Relaxed structures: amorphous Si64H30N6 at 2.162 g/cm³

A learned potential made each cell by melting and quenching, and DFT then relaxed it at 0 K.

A cell of the glass, at a fixed density (H38N8Si81), relaxed in r2SCAN+rVV10:
127
Lattice="12.3041 0 0 0 12.3041 0 0 0 12.3041" pbc="T T T"
N 3.259 11.946 0.117
Si 9.985 0.01 0.17
H 5.526 2.205 0.171
Si 1.095 5.031 0.26
H 3.911 0.376 0.423
Si 12.234 0.532 0.542
Si 6.793 5.029 0.484
Si 4.993 3.552 0.564
Si 10.649 7.653 0.579
Si 0.625 7.291 0.745
Si 9.197 9.407 0.92
Si 8.221 3.315 0.978
Si 1.862 11.862 1.367
Si 10.432 3.539 1.626
Si 7.268 8.365 1.612
H 7.401 2.677 2.061
N 2.148 10.36 2.134
Si 9.31 11.343 2.139
H 2.326 0.682 2.225
Si 9.715 6.353 2.228
H 4.19 6.545 2.212
H 11.997 9.722 2.162
Si 3.873 9.94 2.162
Si 7.08 12.294 2.203
N 1.274 7.615 2.317
H 6.368 9.369 2.265
Si 11.571 1.676 2.441
Si 1.855 4.271 2.406
Si 3.953 3.187 2.611
Si 7.382 6.227 2.578
N 10.64 4.927 2.671
H 3.958 8.558 2.65
Si 0.964 9.257 2.792
H 10.004 7.36 3.307
Si 5.23 11.439 3.322
Si 5.154 6.458 3.359
H 9.044 2.267 3.459
Si 1.492 6.337 3.484
Si 10.782 12.214 3.733
Si 0.772 2.737 3.806
Si 4.094 1.122 3.851
Si 7.76 1.623 3.877
H 9.102 9.578 3.936
Si 11.12 5.046 4.317
Si 4.808 4.398 4.381
H 2.582 6.784 4.387
N 0.068 6.231 4.479
N 11.824 3.553 4.802
Si 7.997 5.507 4.932
H 5.024 1.548 4.962
Si 5.117 8.12 5.029
Si 2.168 0.942 5.119
Si 6.826 3.433 5.127
Si 0.904 9.34 5.086
Si 6.165 10.194 5.081
Si 0.338 11.643 5.074
Si 9.001 0.119 5.217
Si 8.475 10.117 5.179
N 9.743 5.606 5.268
Si 0.029 7.258 5.881
Si 3.09 9.048 5.9
H 2.169 5.137 6.066
Si 3.459 4.419 6.268
Si 11.818 2.875 6.365
Si 6.457 6.766 6.447
H 0.787 2.171 6.549
Si 3.222 11.3 6.502
Si 10.203 6.639 6.632
Si 10.211 1.297 6.782
H 1.12 6.854 6.811
Si 3 2.247 6.947
Si 9.149 8.748 6.958
H 2.855 8.203 7.095
Si 5.408 11.155 7.105
Si 11.925 11.903 7.3
H 4.304 1.682 7.419
Si 6.795 2.681 7.393
N 11.792 3.981 7.672
Si 4.879 5.623 7.713
Si 8.995 2.937 7.869
H 0.398 4.324 7.964
Si 10.305 10.427 8.018
Si 7.273 8.174 8.14
Si 6.573 0.482 8.208
H 2.185 2.398 8.187
Si 10.347 4.806 8.183
H 11.994 8.121 8.198
Si 1.793 11.503 8.334
H 4.147 6.646 8.506
H 2.587 7.873 8.617
H 0.053 5.855 8.882
Si 5.696 9.706 8.892
H 2.154 0.474 9.017
Si 8.569 11.73 9.016
Si 6.029 4.143 9.066
H 4.448 8.928 9.175
Si 12.171 7.231 9.389
Si 11.577 0.598 9.573
Si 9.445 1.527 9.624
H 4.99 3.501 9.901
Si 1.967 7.963 9.953
H 4.211 11.886 9.975
Si 8.022 7.275 10.114
Si 1.207 10.136 10.139
Si 11.232 10.513 10.104
Si 5.219 0.675 10.153
H 4.343 1.867 10.273
Si 9.994 4.862 10.466
Si 7.629 5.035 10.57
Si 10.267 7.155 10.706
H 1.929 2.21 10.886
H 2.837 7.284 10.933
Si 0.472 1.933 11.073
Si 6.285 10.361 11.122
Si 9.153 10.574 11.134
H 1.497 10.831 11.414
H 2.175 4.986 11.537
H 5.269 7.473 11.47
H 3.252 9.485 11.509
H 2.91 12.257 11.509
Si 8.512 1.622 11.74
Si 6.595 8.137 11.738
Si 11.557 3.791 11.839
H 3.9 3.829 11.899
Si 6.664 0.231 12.026
H 1.241 8.311 12.15
Si 4.236 10.315 12.23

A cell of the glass, at a fixed density (H39N7Si83), relaxed in r2SCAN+rVV10:
129
Lattice="12.3767 0 0 0 12.3767 0 0 0 12.3767" pbc="T T T"
Si 3.725 4.31 0.145
H 9.312 8.619 0.146
Si 4.194 10.907 0.087
H 8.868 1.977 0.176
N 5.417 4.489 0.198
Si 2.377 0.028 0.281
Si 8.297 11.651 0.331
Si 12.132 4.991 0.372
H 3.101 5.64 0.352
Si 5.399 8 0.38
Si 6.284 5.919 0.717
H 11.002 7.334 0.661
Si 9.82 5.129 0.809
H 4.996 1.483 0.973
Si 9.841 2.73 0.986
H 11.588 12.023 1.22
H 7.196 3.024 1.289
Si 1.672 8.936 1.308
Si 9.073 9.643 1.337
Si 3.608 1.629 1.467
N 3.215 3.345 1.497
H 8.006 0.074 1.551
Si 0.58 12.068 1.804
H 0.597 2.607 1.922
Si 5.124 9.812 1.887
Si 0.674 5.366 2.438
H 9.17 1.209 2.608
N 9.658 2.102 2.579
H 0.636 10.832 2.609
H 7.02 1.229 2.741
Si 0.316 7.712 2.771
Si 7.203 9.786 2.809
Si 2.711 4.207 2.959
Si 10.61 8.883 2.982
Si 3.143 9.499 3.036
Si 0.462 1.634 3.067
Si 9.493 5.604 3.083
Si 6.278 6.023 3.092
H 5.295 2.757 3.352
Si 6.717 2.373 3.631
H 7.647 10.958 3.634
H 10.088 11.894 3.583
Si 3.602 0.775 3.674
Si 10.838 2.352 3.815
Si 11.408 4.599 3.846
Si 7.723 4.426 3.918
Si 4.242 5.582 4.109
Si 6.881 8.006 4.228
Si 9.191 7.572 4.331
Si 10.745 10.769 4.311
Si 2.146 2.464 4.359
Si 3.328 7.671 4.434
Si 2.611 11.179 4.564
Si 1.07 7.653 5.012
H 10.363 1.829 5.103
H 0.197 0.643 5.171
Si 0.369 11.535 5.169
H 9.895 10.469 5.497
Si 12.023 5.868 5.632
Si 4.775 0.668 5.748
Si 5.053 8.735 5.671
Si 6.706 1.95 5.914
H 9.388 0.095 6.055
Si 7.201 4.3 6.208
Si 5.073 5.237 6.408
Si 10.081 6.897 6.37
Si 4.185 10.868 6.392
Si 2.897 1.944 6.475
H 8.522 9.093 6.692
Si 8.644 1.127 6.809
H 9.379 2.405 6.895
H 0.398 3.167 6.882
H 11.167 1.703 7.05
Si 0.994 8.758 7.068
H 7.004 10.867 7.2
Si 0.167 4.543 7.384
Si 0.635 11.024 7.363
Si 4.81 7.354 7.511
Si 3.75 3.753 7.636
Si 8.801 5.331 7.608
Si 7.782 9.744 7.802
Si 1.49 0.787 7.907
Si 11.317 8.071 7.951
Si 2.144 5.328 8.146
H 8.466 0.624 8.19
Si 2.612 7.626 8.29
Si 11.667 1.376 8.399
H 10.593 9.276 8.417
H 6.385 0.592 8.524
H 7.879 2.974 8.722
Si 10.703 4.656 8.808
Si 3.952 10.582 8.783
Si 11.346 11.542 8.836
Si 6.415 8.194 8.935
Si 8.044 6.606 9.436
Si 9.25 10.693 9.358
H 9.186 7.57 9.501
Si 5.43 12.326 9.457
Si 2.796 0.133 9.626
Si 4.332 2.875 9.786
Si 11.313 6.656 9.818
N 4.201 1.15 9.917
Si 10.701 2.72 10.048
H 0.937 3.199 9.979
H 5.74 3.249 9.999
H 8.465 11.779 10.002
Si 8.364 2.649 10.092
Si 1.867 4.344 10.181
H 9.557 9.707 10.447
H 7.772 1.345 10.469
Si 1.905 8.166 10.477
N 3.307 3.718 10.947
Si 0.127 11.679 10.864
N 1.729 0.023 11.01
Si 0.818 6.195 11.082
Si 6.522 9.065 11.055
N 7.718 3.821 11.195
H 7.946 8.702 11.298
Si 6.279 11.337 11.394
H 11.534 0.118 11.642
Si 8.123 5.484 11.574
Si 10.97 8.035 11.727
H 6.043 1.946 11.844
Si 0.369 9.547 11.75
H 9.352 12.351 11.94
H 0.63 1.887 12.09
Si 11.819 2.773 12.129
Si 3.363 8.682 12.106
Si 6.572 3.225 12.335

A cell of the glass, at a fixed density (H38N8Si81), relaxed in r2SCAN+rVV10:
127
Lattice="12.3041 0 0 0 12.3041 0 0 0 12.3041" pbc="T T T"
Si 7.377 11.135 0.143
Si 1.581 3.962 0.189
N 10.392 5.987 0.166
H 10.65 0.185 0.46
Si 3.492 11.373 0.469
H 5.859 2.232 0.937
Si 4.865 5.289 0.918
Si 11.248 9.698 0.893
Si 11.888 11.914 1.086
H 0.303 2.33 1.161
N 4.615 12.267 1.336
Si 4.52 1.718 1.36
Si 2.397 8.824 1.421
Si 9.006 9.927 1.424
H 0.16 6.795 1.521
Si 5.869 7.351 1.5
H 8.323 8.604 1.488
Si 8.123 3.878 1.624
N 2.446 10.6 1.56
Si 8.592 1.654 1.701
H 1.498 4.096 1.674
Si 9.927 5.323 1.686
Si 0.28 8.183 2.035
Si 6.023 11.457 2.025
Si 0.109 1.456 2.346
H 11.168 4.746 2.284
N 9.305 6.56 2.745
Si 4.067 8.101 2.899
Si 4.599 4.572 3.122
Si 7.555 6.723 3.111
Si 10.318 1.838 3.166
Si 2.24 11.159 3.239
Si 7.137 0.749 3.318
Si 6.91 4.526 3.449
Si 3.838 2.461 3.474
H 0.886 10.657 3.635
Si 1.962 1.159 3.683
Si 9.571 10.322 3.695
H 10.029 3.11 3.877
H 0.901 4.837 3.879
Si 5.989 9.961 3.957
Si 10.235 6.763 4.205
Si 3.676 6.309 4.329
Si 0.023 7.78 4.259
Si 3.742 9.884 4.5
Si 9.991 0.067 4.586
H 7.527 3.945 4.659
Si 1.396 5.954 4.734
Si 5.567 1.666 4.755
H 12.292 3.058 4.788
Si 7.775 11.376 4.876
H 10.254 5.527 5.042
Si 7.015 8.037 5.004
H 1.487 1.184 5.088
Si 9.226 8.557 5.162
H 5.074 0.409 5.426
Si 11.538 2.845 6.044
H 10.213 3.527 5.957
H 1.49 11.621 5.998
Si 11.895 9.156 6.131
H 8.418 4.997 6.195
Si 3.567 3.307 6.405
Si 4.307 6.946 6.483
Si 10.924 0.666 6.604
N 10.241 8.747 6.57
Si 3.097 8.92 6.56
Si 5.933 2.957 6.672
Si 0.273 11.303 6.791
Si 7.276 4.921 7.149
Si 1.078 5.761 7.055
Si 7.58 11.273 7.239
Si 6.342 7.236 7.442
Si 1.078 8.048 7.461
Si 3.243 5.275 7.605
H 4.035 11.798 7.556
H 9.19 6.606 7.736
Si 7.076 1.202 7.834
H 1.818 0.957 7.879
Si 0.193 3.778 7.911
Si 2.18 2.395 8.048
Si 10.016 7.812 7.989
Si 4.034 10.402 8.09
H 10.726 10.75 8.1
H 0.758 11.125 8.194
Si 9.408 1.427 8.304
Si 6.241 9.63 8.279
H 11.317 7.362 8.529
Si 9.366 10.564 8.664
H 12.247 1.105 8.841
H 1.194 8.433 8.89
Si 10.431 3.439 9.059
N 9.247 8.864 9.096
Si 8.313 4.334 9.195
H 3.293 10.453 9.39
Si 5.677 1.346 9.705
Si 5.744 6.522 9.717
Si 3.741 2.624 9.774
Si 4.01 4.952 9.762
H 11.462 9.82 9.868
H 11.214 5.868 10.032
Si 9.712 0.032 10.171
Si 11.884 0.863 10.26
H 2.667 8.488 10.385
H 5.484 0.106 10.536
Si 7.784 6.045 10.648
Si 8.521 8.306 10.574
H 3.015 0.052 10.744
Si 7.191 2.769 10.716
Si 6.678 9.697 10.693
H 0.719 8.422 10.936
Si 12.289 9.682 11.08
Si 11.252 2.89 11.159
Si 11.713 5.708 11.418
Si 0.873 11.817 11.498
H 0.541 6.631 11.608
Si 5.405 8.001 11.562
N 2.576 0.188 11.667
N 0.058 4.123 11.678
Si 3.111 7.95 11.692
H 9.539 8.491 11.651
Si 8.277 0.91 11.8
Si 3.058 5.619 11.78
H 4.061 10.414 11.814
Si 2.98 2.103 11.917
H 10.227 2.671 12.22
Si 6.815 4.55 12.184
H 9.817 6.783 12.199

A cell of the glass, at a fixed density (H38N8Si82), relaxed in r2SCAN+rVV10:
128
Lattice="12.3514 0 0 0 12.3514 0 0 0 12.3514" pbc="T T T"
Si 0.098 8.379 0.217
Si 6.978 11.894 0.192
Si 11.952 10.61 0.266
Si 1.579 11.687 0.45
Si 4.517 2.168 0.615
Si 2.272 2.6 0.622
Si 5.691 4.132 0.551
Si 3.299 6.446 0.675
N 5.7 10.854 0.78
Si 1.661 4.764 0.979
N 2.968 10.761 0.95
H 8.349 9.706 1.117
Si 7.672 3.045 1.167
Si 10.637 7.574 1.368
H 7.729 12.326 1.385
Si 8.732 5.005 1.572
Si 1.825 7.853 1.723
H 10.067 12.34 1.771
Si 1.059 1.161 1.91
H 7.383 7.798 2.049
Si 5.116 5.67 2.126
Si 9.389 9.364 2.121
Si 10.865 11.14 2.182
Si 2.774 9.839 2.381
Si 5.728 10.482 2.472
Si 11.415 2.246 2.738
Si 7.274 6.472 2.709
Si 4.929 1.976 2.916
H 6.847 9.627 2.878
N 4.348 9.58 3.031
Si 10.259 4.257 3.068
Si 7.307 2.046 3.214
H 5.864 11.77 3.182
Si 2.005 4.532 3.313
Si 11.272 6.345 3.257
H 1.885 10.645 3.256
H 8.127 11.168 3.331
H 8.764 9.045 3.429
Si 4.28 4.133 3.68
Si 1.174 6.684 3.654
Si 8.275 0.115 4.01
H 5.936 7.814 3.969
Si 1.486 0.787 4.2
H 3.631 7.371 4.243
Si 10.493 0.738 4.291
Si 0.622 2.986 4.333
Si 4.656 8.44 4.295
Si 12.082 11.448 4.274
Si 3.808 0.611 4.458
H 4.104 11.512 4.459
Si 8.707 3.398 4.609
H 2.327 9.286 4.898
Si 7.95 6.774 5.028
Si 10.217 7.496 4.958
Si 1.315 8.288 5.349
Si 11.616 9.402 5.387
H 7.263 7.893 5.733
Si 5.357 3.843 5.787
N 4.935 9.043 5.876
Si 10.068 2.117 6.002
Si 7.173 0.096 6.067
Si 5.283 1.467 6.059
Si 0.29 4.542 6.053
Si 7.508 4.682 6.105
H 5.842 8.699 6.195
H 6.816 11.074 6.488
Si 11.043 6.172 6.667
H 11.332 9.589 6.838
H 2.775 10.244 6.819
H 9.817 5.384 7.014
Si 0.375 11.693 7.046
Si 4.209 10.034 7.072
H 4.797 11.391 7.097
H 9.701 10.988 7.256
Si 11.506 3.14 7.427
Si 2.097 5.175 7.39
Si 1.893 7.477 7.438
H 11.274 11.748 7.432
Si 8.569 1.284 7.469
H 9.244 9.428 7.515
H 2.944 0.424 7.662
Si 4.185 4.274 7.741
N 9.137 10.38 7.84
H 7.542 6.284 8.009
Si 4.193 1.14 8.061
Si 0.524 1.427 8.062
Si 8.024 3.417 8.159
H 9.393 7.729 8.327
H 4.476 9.447 8.413
N 3.73 2.765 8.52
Si 12.194 7.106 8.521
H 9.311 0.685 8.611
H 7.134 8.577 8.571
H 5.326 7.052 8.67
Si 8.028 7.418 8.83
N 1.552 4.474 8.946
Si 2.08 2.838 9.05
Si 10.13 3.987 9.088
Si 1.119 10.764 9.129
H 10.191 5.465 9.312
H 6.193 11.288 9.269
Si 4.754 5.88 9.396
Si 2.099 8.658 9.442
Si 9.221 10.656 9.535
Si 5.125 12.189 9.783
H 8.318 11.761 9.881
Si 0.95 5.658 10.057
Si 11.966 1.08 10.195
Si 12.169 8.698 10.237
H 8.791 9.419 10.238
Si 7.154 3.022 10.262
Si 11.348 11.115 10.428
Si 2.389 11.946 10.649
Si 2.989 6.814 10.692
N 4.002 11.288 10.782
Si 6.344 5.075 10.923
Si 1.696 1.748 10.963
Si 8.017 6.717 11.04
Si 10.907 2.964 11.059
Si 5.941 1.292 11.331
H 8.9 0.77 11.653
Si 8.823 2.264 11.705
H 7.883 11.071 11.72
Si 12.027 4.856 11.898
H 7.494 7.831 11.892
H 4.375 8.967 11.966
Si 9.914 6.008 12.225
Si 4.293 10.421 12.243

A cell of the glass, at a fixed density (H39N7Si82), relaxed in r2SCAN+rVV10:
128
Lattice="12.3296 0 0 0 12.3296 0 0 0 12.3296" pbc="T T T"
Si 3.158 3.075 0.064
Si 7.288 3.418 0.069
H 7.695 4.839 0.099
H 3.725 6.156 0.136
N 12.295 6.648 0.204
Si 6.953 11.406 0.322
Si 10.772 7.412 0.354
H 6.643 8.333 0.4
H 9.757 6.476 0.89
Si 10.362 1.906 1.117
H 2.385 6.473 1.093
Si 0.042 11.403 1.069
H 10.913 8.589 1.244
Si 0.264 1.322 1.315
Si 8.782 10.594 1.456
Si 5.306 0.051 1.584
H 6.63 5.638 1.626
Si 1.001 6.606 1.586
N 6.77 2.993 1.67
H 5.831 3.384 1.786
H 8.272 7.665 1.898
H 5.02 7.8 1.971
H 3.138 10.557 1.954
Si 8.933 0.46 2.301
Si 2.563 3.355 2.44
Si 6.824 1.468 2.518
Si 10.854 3.622 2.574
H 2.669 8.796 2.566
Si 7.915 8.837 2.746
Si 0.604 4.701 2.861
H 11.044 7.279 2.889
Si 1.266 8.5 2.937
Si 4.303 10.719 2.867
Si 7.128 5.372 2.993
Si 5.553 8.742 2.997
H 3.81 6.095 3.081
Si 0.069 10.466 3.182
Si 9.284 4.948 3.584
Si 1.353 1.818 3.728
H 6.998 6.7 3.655
Si 3.788 4.785 3.795
Si 10.496 6.794 4.199
Si 11.411 2.056 4.279
Si 9.817 0.314 4.401
Si 5.916 4.147 4.476
Si 1.276 11.989 4.504
Si 10.584 10.399 4.628
Si 6.192 1.874 4.719
Si 9.14 8.614 4.713
Si 0.133 5.767 4.959
Si 1.481 7.637 5.038
Si 3.414 11.367 4.956
H 4.769 6.369 5.052
Si 5.368 7.717 5.093
H 6.388 11.034 5.074
H 2.893 7.216 5.237
Si 9.707 3.533 5.408
H 6.781 7.473 5.481
Si 8.275 1.68 5.729
H 6.367 4.783 5.742
Si 4.318 0.99 5.805
Si 2.393 2.331 5.867
Si 2.954 4.559 5.934
Si 6.443 10.43 6.45
Si 0.168 12.314 6.613
Si 11.184 1.907 6.722
Si 11.558 10.231 6.733
Si 8.279 9.12 6.802
H 9.622 6.267 6.93
Si 4.713 8.948 6.899
Si 0.964 5.153 7.013
Si 1.1 8.813 7
Si 2.905 10.253 6.964
H 5.587 5.634 7.178
H 7.208 6.303 7.203
Si 9.917 4.853 7.304
Si 0.826 2.913 7.571
Si 4.491 4.766 7.639
Si 8.909 0.651 7.786
Si 9.647 10.661 7.933
Si 4.75 0.782 8.076
Si 7.869 2.688 8.062
H 11.157 4.904 8.123
Si 7.334 7.426 8.158
Si 6.743 11.893 8.179
N 8.67 4.189 8.331
Si 1.447 6.941 8.478
H 10.615 8.133 8.524
Si 5.522 2.891 8.565
Si 2.942 11.803 8.759
Si 5.122 7.912 8.908
Si 0.671 12.23 8.903
Si 3.592 6.146 9.268
N 8.379 6.786 9.37
Si 0.355 2.047 9.69
H 11.206 2.22 9.709
Si 8.356 5.12 9.747
Si 8.153 10.738 9.704
N 0.356 7.14 9.804
Si 11.407 8.299 9.774
H 5.491 3.105 10.034
H 7.038 4.652 10.22
Si 11.971 10.512 10.268
H 9.662 2.894 10.395
H 11.491 4.981 10.637
N 7.823 9.25 10.551
Si 8.652 7.757 10.748
H 9.374 4.978 10.802
Si 4.464 9.2 10.766
H 1.548 5.208 10.99
Si 0.25 5.908 11.007
Si 3.332 11.249 10.972
H 5.391 1.174 11.148
N 10.325 7.854 11.074
Si 8.634 -0.001 11.311
Si 4.044 5.168 11.413
H 5.526 5.192 11.385
H 6.115 3.22 11.541
Si 9.064 2.225 11.561
H 3.67 8.232 11.576
Si 6.507 9.4 11.715
Si 0.959 2.622 11.865
H 8.047 7.082 11.91
Si 1.38 10.339 11.852
Si 4.226 0.902 12.04
Si 10.458 11.096 12.141
H 0.134 3.82 12.217
H 1.622 8.92 12.245

A cell of the glass, at a fixed density (H38N8Si82), relaxed in r2SCAN+rVV10:
128
Lattice="12.3514 0 0 0 12.3514 0 0 0 12.3514" pbc="T T T"
H 5.98 6.673 0.106
H 8.951 4.172 0.195
H 7.776 7.371 0.196
H 6.834 2.888 0.427
Si 12.184 1.693 0.503
H 8.941 1.695 0.64
Si 12.148 8.68 0.734
Si 0.012 10.98 0.675
H 4.979 4.374 0.762
H 7.248 5.204 0.945
Si 10.488 7.116 0.856
Si 6.366 4.062 1.208
Si 1.904 5.139 1.322
Si 2.254 11.534 1.311
Si 10.126 1.627 1.538
Si 4.828 9.3 1.462
Si 11.55 5.125 1.595
H 6.022 8.381 1.593
H 6.253 12.312 1.745
H 9.415 10.876 1.767
Si 10.621 11.731 2.031
Si 1.439 1.224 2.197
H 7.691 6.565 2.233
Si 8.939 7.313 2.548
Si 5.819 11.118 2.517
Si 1.047 8.222 2.605
H 7.334 10.335 2.63
Si 2.705 3.247 2.684
H 8.196 0.803 2.795
Si 10.393 3.517 2.938
N 6.319 3.716 2.894
H 4.824 5.702 3.009
Si 3.298 8.549 2.975
H 5.222 1.422 3.124
Si 0.673 6.033 3.131
H 3.479 0.355 3.18
Si 4.942 2.817 3.502
Si 8.087 9.19 3.551
N 9.088 4.419 3.709
Si 4.529 6.873 3.874
Si 7.524 3.823 4.145
Si 8.524 0.951 4.237
Si 11.389 11.415 4.197
N 5.468 11.479 4.172
Si 0.537 0.912 4.411
Si 1.437 4.265 4.43
Si 9.473 6.057 4.403
Si 0.447 9.601 4.369
Si 3.755 11.982 4.435
H 9.961 1.209 4.467
Si 11.883 2.983 4.669
Si 6.352 8.056 4.711
Si 2.722 9.983 4.679
N 7.579 2.217 4.836
Si 9.345 10.579 4.992
N 8.16 11.845 5.049
N 5.015 2.92 5.254
N 6.889 4.84 5.381
Si 6.552 11.506 5.527
H 5.565 8.889 5.648
Si 7.612 6.372 5.703
Si 2.317 0.685 5.999
Si 6.333 2.024 6.01
Si 5.322 4.466 6.02
Si 3.9 6.241 6.008
Si 10.978 6.443 6.17
H 9.369 9.754 6.222
Si 12.167 8.46 6.279
H 9.593 4.096 6.441
H 6.608 10.315 6.384
N 5.984 0.428 6.499
Si 11.089 4.153 6.531
Si 2.296 4.656 6.57
H 8.902 2.192 6.986
Si 2.985 9.764 6.962
H 6.726 2.728 7.23
H 7.852 6.542 7.155
Si 2.823 2.506 7.366
H 5.415 4.205 7.468
Si 1.354 11.434 7.465
H 6.205 7.815 7.7
Si 1.62 8.082 7.709
H 8.23 9.051 7.709
H 8.682 11.303 7.756
Si 4.994 7.002 7.928
Si 11.535 10.093 7.907
Si 5.616 0.075 8.18
Si 9.61 1.727 8.199
Si 9.998 11.819 8.24
Si 10.061 6.769 8.347
Si 1.511 5.9 8.396
Si 4.577 10.39 8.514
Si 11.445 3.099 8.561
Si 9.429 8.963 8.599
H 4.031 7.831 8.709
H 5.735 9.513 8.821
Si 4.526 1.942 8.923
H 5.582 2.966 8.949
H 6.882 12.206 8.937
Si 1.191 2.301 8.978
H 7.276 6.024 9.264
Si 1.25 0.103 9.623
Si 0.959 9.385 9.551
Si 5.226 5.569 9.704
Si 11.903 6.297 9.652
Si 8.611 5.844 9.898
H 6.029 4.366 10.009
Si 2.987 5.353 10.112
Si 8.53 1.708 10.285
Si 3.094 10.184 10.31
H 7.051 1.588 10.369
Si 11.243 4.308 10.535
H 6.749 8.1 10.578
Si 9.698 11.939 10.576
Si 8.774 9.724 10.704
H 7.317 10.052 10.698
Si 2.217 3.324 10.799
Si 9.068 3.866 11.098
Si 0.543 7.758 11.131
Si 3.881 1.74 11.153
Si 5.65 7.29 11.153
Si 11.906 12.309 11.207
Si 2.745 12.139 11.456
Si 8.898 7.511 11.591
Si 3.902 8.603 11.8
Si 2.465 6.715 11.918
H 5.004 2.11 12.049
Si 0.402 3.789 12.199
